Relaxed structures: P3221 SiO2(01-11) on F-43m BAs(110)

2 cells of SiO2(01-11) on 4 of BAs(110), with [2-1-10] along [001]; the film is strained by −1.2% and −1.9% in the plane and +0.6% along its normal. The learned potential PET-MAD placed the film on the substrate, for up to three pairs of terminations. DFT then relaxed up to 6 Å on each side of the interface, with the rest of the substrate held and the rest of the film rigid, and the same atoms of each slab alone.

The interface (56 As, 56 B, 72 O and 36 Si atoms), relaxed in r2SCAN+rVV10:
220
Lattice="0 4.7805 0 -13.5212 0 0 0 0 56" pbc="T T F"
As -10.144 1.116 6.619
As -6.764 1.116 6.619
As -3.384 1.116 6.619
As -0.004 1.116 6.619
B -11.834 2.119 7.146
B -8.454 2.119 7.146
B -5.073 2.119 7.146
B -1.693 2.119 7.146
B -10.142 4.776 8.445
B -6.762 4.776 8.445
B -3.381 4.776 8.445
B -0.001 4.776 8.445
As -11.831 3.611 8.46
As -8.451 3.611 8.46
As -5.071 3.611 8.46
As -1.69 3.611 8.46
As -13.519 1.188 10.146
As -10.138 1.188 10.146
As -6.758 1.188 10.146
As -3.378 1.188 10.146
B -11.829 2.383 10.163
B -8.448 2.383 10.163
B -5.068 2.383 10.163
B -1.688 2.383 10.163
B -10.141 0 11.838
B -6.761 0 11.838
B -3.38 0 11.838
B 0 0 11.838
As -11.831 3.585 11.838
As -8.451 3.585 11.838
As -5.07 3.585 11.838
As -1.69 3.585 11.838
As -10.141 1.195 13.529
As -6.761 1.195 13.529
As -3.38 1.195 13.529
As 0 1.195 13.529
B -11.831 2.39 13.529
B -8.451 2.39 13.529
B -5.07 2.39 13.529
B -1.69 2.39 13.529
B -10.141 0 15.219
B -6.761 0 15.219
B -3.38 0 15.219
B 0 0 15.219
As -11.831 3.585 15.219
As -8.451 3.585 15.219
As -5.07 3.585 15.219
As -1.69 3.585 15.219
As -10.141 1.195 16.909
As -6.761 1.195 16.909
As -3.38 1.195 16.909
As 0 1.195 16.909
B -11.831 2.39 16.909
B -8.451 2.39 16.909
B -5.07 2.39 16.909
B -1.69 2.39 16.909
B -10.141 0 18.599
B -6.761 0 18.599
B -3.38 0 18.599
B 0 0 18.599
As -11.831 3.585 18.599
As -8.451 3.585 18.599
As -5.07 3.585 18.599
As -1.69 3.585 18.599
As -10.141 1.195 20.289
As -6.761 1.195 20.289
As -3.38 1.195 20.289
As 0 1.195 20.289
B -11.831 2.39 20.289
B -8.451 2.39 20.289
B -5.07 2.39 20.289
B -1.69 2.39 20.289
B -10.141 0 21.979
B -6.761 0 21.979
B -3.38 0 21.979
B 0 0 21.979
As -11.831 3.585 21.979
As -8.451 3.585 21.979
As -5.07 3.585 21.979
As -1.69 3.585 21.979
As -10.141 1.195 23.669
As -6.761 1.195 23.669
As -3.38 1.195 23.669
As 0 1.195 23.669
B -11.831 2.39 23.669
B -8.451 2.39 23.669
B -5.07 2.39 23.669
B -1.69 2.39 23.669
As -5.064 3.607 25.314
B -6.768 4.767 25.318
B -3.367 4.761 25.31
B -13.509 0.004 25.397
B -10.154 0.007 25.404
As -11.831 3.554 25.392
As -8.473 3.595 25.362
As -1.667 3.583 25.373
As -3.377 1.239 26.961
As -6.737 1.281 26.964
B -8.465 2.375 27.047
B -5.048 2.415 26.956
B -1.682 2.357 27.049
As -0.005 1.145 27.148
B -11.839 2.398 27.123
As -10.145 1.166 27.157
B -6.677 4.607 28.259
B -3.443 4.555 28.265
As -5.07 3.537 28.748
As -8.384 3.67 28.665
As -1.845 3.496 28.816
As -11.802 3.466 28.867
B -10.147 4.771 28.922
B -13.485 4.707 28.962
O -0.114 0.648 30.124
O -7.75 2.815 30.15
Si -9.979 0.586 30.88
Si -2.982 2.648 30.891
O -4.258 1.655 31.101
O -5.998 4.561 31.304
O -10.189 2.125 31.366
O -8.555 0.106 31.548
Si -7.406 3.763 31.457
Si -0.312 1.33 31.553
O -12.853 2.582 31.608
O -3.371 4.055 31.572
O -1.798 1.944 31.702
O -11.138 4.552 31.706
Si -4.593 0.286 31.905
Si -11.37 2.994 32.046
O -0.153 0.355 32.824
O -7.229 2.844 32.769
O -4.706 0.425 33.51
O -11.365 2.757 33.643
Si -0.366 0.453 34.422
Si -7.193 2.899 34.388
O -3.25 2.286 34.591
O -10 4.726 34.601
Si -4.53 1.339 34.837
O -1.664 4.357 34.827
O -8.443 2.031 34.908
O -0.648 1.961 34.932
Si -11.257 3.759 34.887
O -7.392 4.413 34.925
O -5.821 2.302 34.985
O -12.564 4.674 35.139
Si -8.699 0.507 35.34
Si -1.94 2.853 35.33
O -4.302 0.446 36.184
O -11.063 2.836 36.184
O -8.972 0.45 36.926
O -2.211 2.84 36.926
Si -4.563 0.474 37.779
Si -11.324 2.865 37.779
O -7.461 2.311 37.934
O -0.7 4.701 37.934
O -12.618 1.966 38.135
O -5.857 4.356 38.135
Si -8.735 1.367 38.228
Si -1.974 3.757 38.228
O -4.858 1.963 38.312
O -11.619 4.354 38.312
O -10.016 2.302 38.524
O -3.255 4.692 38.524
Si -12.908 0.477 38.672
Si -6.147 2.868 38.672
O -8.488 0.446 39.527
O -1.728 2.836 39.527
O -13.158 0.45 40.269
O -6.398 2.84 40.269
Si -8.75 0.474 41.122
Si -1.989 2.865 41.122
O -11.647 2.311 41.276
O -4.887 4.701 41.276
O -3.283 1.966 41.478
O -10.044 4.356 41.478
Si -12.921 1.367 41.571
Si -6.16 3.757 41.571
O -9.044 1.963 41.655
O -2.284 4.354 41.655
O -0.681 2.302 41.867
O -7.441 4.692 41.867
Si -3.573 0.477 42.015
Si -10.334 2.868 42.015
O -12.675 0.446 42.869
O -5.914 2.836 42.869
O -3.823 0.45 43.611
O -10.584 2.84 43.611
Si -12.95 0.481 44.458
O -2.333 2.376 44.466
Si -6.189 2.871 44.458
O -9.094 4.766 44.466
O -7.462 1.956 44.781
O -0.702 4.346 44.781
Si -3.549 1.406 44.87
Si -10.31 3.796 44.87
O -13.255 1.963 44.999
O -6.494 4.353 44.999
Si -7.811 0.481 45.319
O -4.875 2.306 45.291
Si -1.05 2.871 45.319
O -11.636 4.696 45.291
O -3.164 0.511 46.142
O -9.924 2.901 46.142
O -8.207 0.417 46.862
O -1.446 2.807 46.862
Si -3.503 0.369 47.713
O -11.639 1.868 47.733
O -6.71 2.309 47.675
Si -10.264 2.76 47.713
O -4.878 4.258 47.733
O -13.47 4.699 47.675
Si -12.003 0.357 47.843
Si -5.242 2.748 47.843
Si -7.803 1.148 48.3
O -4.034 1.818 48.257
Si -1.042 3.538 48.3
O -10.795 4.208 48.257
O -9.116 2.125 48.583
O -2.355 4.516 48.583
O -7.227 0.265 49.406
O -0.466 2.656 49.406

The strained slab of P3221 SiO2(01-11) alone (72 O and 36 Si atoms), relaxed in r2SCAN+rVV10:
108
Lattice="0 4.7805 0 -13.5212 0 0 0 0 32" pbc="T T F"
O -0.942 0.24 6.541
O -7.675 2.6 6.533
O -12.542 2.148 7.291
O -5.778 4.528 7.286
O -4.063 1.826 7.532
O -10.829 4.23 7.529
Si -0.325 1.159 7.593
Si -7.081 3.536 7.583
Si -9.612 0.4 7.861
Si -2.858 2.78 7.888
Si -4.619 0.402 8.132
O -10.021 1.881 8.093
Si -11.375 2.8 8.127
O -3.268 4.26 8.118
O -1.418 2.329 8.203
O -8.181 4.707 8.178
O -13.412 0.462 9.038
O -6.657 2.857 9.038
O -4.937 0.575 9.705
O -11.68 2.963 9.703
Si -0.308 0.516 10.577
O -3.251 2.34 10.634
Si -7.07 2.915 10.577
O -10.013 4.739 10.633
O -8.393 2.016 10.893
O -1.632 4.397 10.888
Si -4.567 1.438 11.01
Si -11.323 3.829 11.011
O -0.649 2 11.102
O -7.409 4.402 11.094
Si -8.695 0.524 11.419
O -5.795 2.393 11.431
Si -1.933 2.907 11.419
O -12.557 4.774 11.43
O -4.292 0.473 12.27
O -11.053 2.863 12.27
O -8.962 0.477 13.011
O -2.201 2.867 13.011
Si -4.553 0.501 13.865
Si -11.314 2.891 13.865
O -7.451 2.338 14.019
O -0.69 4.728 14.019
O -12.608 1.992 14.22
O -5.847 4.383 14.22
Si -8.724 1.394 14.313
Si -1.964 3.784 14.313
O -4.848 1.99 14.398
O -11.608 4.38 14.398
O -10.005 2.329 14.609
O -3.245 4.719 14.609
Si -12.898 0.504 14.758
Si -6.137 2.894 14.758
O -8.478 0.473 15.612
O -1.718 2.863 15.612
O -13.148 0.477 16.354
O -6.388 2.867 16.354
Si -8.739 0.501 17.207
Si -1.979 2.891 17.207
O -11.637 2.338 17.361
O -4.876 4.728 17.361
O -3.273 1.992 17.563
O -10.034 4.383 17.563
Si -12.911 1.394 17.656
O -9.034 1.99 17.74
Si -6.15 3.784 17.656
O -2.274 4.38 17.74
O -0.671 2.329 17.952
O -7.431 4.719 17.952
Si -3.563 0.504 18.1
Si -10.323 2.894 18.1
O -12.665 0.473 18.955
O -5.904 2.863 18.955
O -3.813 0.477 19.697
O -10.574 2.867 19.697
Si -12.939 0.507 20.544
Si -6.179 2.897 20.544
O -9.084 0.012 20.552
O -2.323 2.402 20.552
O -7.452 1.983 20.866
O -0.691 4.373 20.866
Si -3.539 1.433 20.955
Si -10.3 3.823 20.955
O -13.245 1.99 21.084
O -6.484 4.38 21.084
Si -7.8 0.507 21.404
O -4.865 2.332 21.376
Si -1.04 2.897 21.404
O -11.625 4.723 21.376
O -3.153 0.537 22.228
O -9.914 2.928 22.228
O -8.197 0.443 22.948
O -1.436 2.833 22.948
Si -3.493 0.396 23.799
O -11.629 1.895 23.819
O -6.699 2.336 23.76
Si -10.253 2.786 23.799
O -4.868 4.285 23.819
O -13.46 4.726 23.76
Si -11.992 0.384 23.929
Si -5.232 2.774 23.929
O -4.024 1.845 24.342
O -10.785 4.235 24.342
Si -7.792 1.175 24.386
Si -1.032 3.565 24.386
O -9.105 2.152 24.668
O -2.345 4.542 24.668
O -7.217 0.292 25.491
O -0.456 2.682 25.491
